Relaxed structures: Pm-3m HfRu(111) on P63/mmc Hf2S(0001)

4 cells of HfRu(111) on 7 of Hf2S(0001), with [01-1] along [5-4-10]; the film is strained by −2.2% and −2.2% in the plane and +2.4% along its normal. The learned potential PET-MAD placed the film on the substrate, for up to three pairs of terminations. DFT then relaxed up to 6 Å on each side of the interface, with the rest of the substrate held and the rest of the film rigid, and the same atoms of each slab alone.

The strained slab of Pm-3m HfRu(111) alone (28 Hf and 28 Ru atoms), relaxed in r2SCAN+rVV10:
56
Lattice="-1.6829 8.7445 0 -6.7315 -5.8296 0 0 0 25.6" pbc="T T F"
Ru -5.86 -1.431 6.794
Ru -2.494 1.484 6.794
Ru -6.702 2.941 6.794
Ru -3.336 5.856 6.794
Hf -4.179 -3.381 7.464
Hf -0.814 -0.467 7.464
Hf -5.021 0.991 7.464
Hf -1.655 3.906 7.464
Ru -6.701 -3.858 8.472
Ru -3.335 -0.944 8.472
Ru -7.542 0.514 8.472
Ru -4.176 3.429 8.472
Hf -5.861 -1.435 9.343
Hf -2.495 1.48 9.343
Hf -6.703 2.937 9.343
Hf -3.337 5.852 9.343
Ru -4.179 -3.381 10.34
Ru -0.813 -0.467 10.34
Ru -5.021 0.991 10.34
Ru -1.655 3.906 10.34
Hf -6.702 -3.865 11.256
Hf -3.337 -0.95 11.256
Hf -7.544 0.508 11.257
Hf -4.178 3.423 11.257
Ru -5.862 -1.438 12.225
Ru -2.496 1.476 12.225
Ru -6.703 2.934 12.225
Ru -3.338 5.849 12.225
Hf -4.179 -3.382 13.177
Hf -0.813 -0.467 13.177
Hf -5.02 0.99 13.177
Hf -1.655 3.905 13.177
Ru -6.702 -3.866 14.131
Ru -3.336 -0.951 14.131
Ru -7.543 0.506 14.131
Ru -4.177 3.421 14.131
Hf -5.86 -1.438 15.099
Hf -2.494 1.477 15.099
Hf -6.701 2.935 15.099
Hf -3.336 5.849 15.099
Ru -4.175 -3.379 16.051
Ru -0.81 -0.464 16.051
Ru -5.017 0.993 16.051
Ru -1.651 3.908 16.051
Hf -6.699 -3.863 17.063
Hf -3.334 -0.949 17.063
Hf -7.541 0.509 17.063
Hf -4.175 3.424 17.063
Ru -5.857 -1.433 17.861
Ru -2.491 1.482 17.861
Ru -6.698 2.939 17.861
Ru -3.332 5.854 17.861
Hf -4.174 -3.378 18.827
Hf -0.808 -0.463 18.827
Hf -5.016 0.994 18.827
Hf -1.65 3.909 18.827
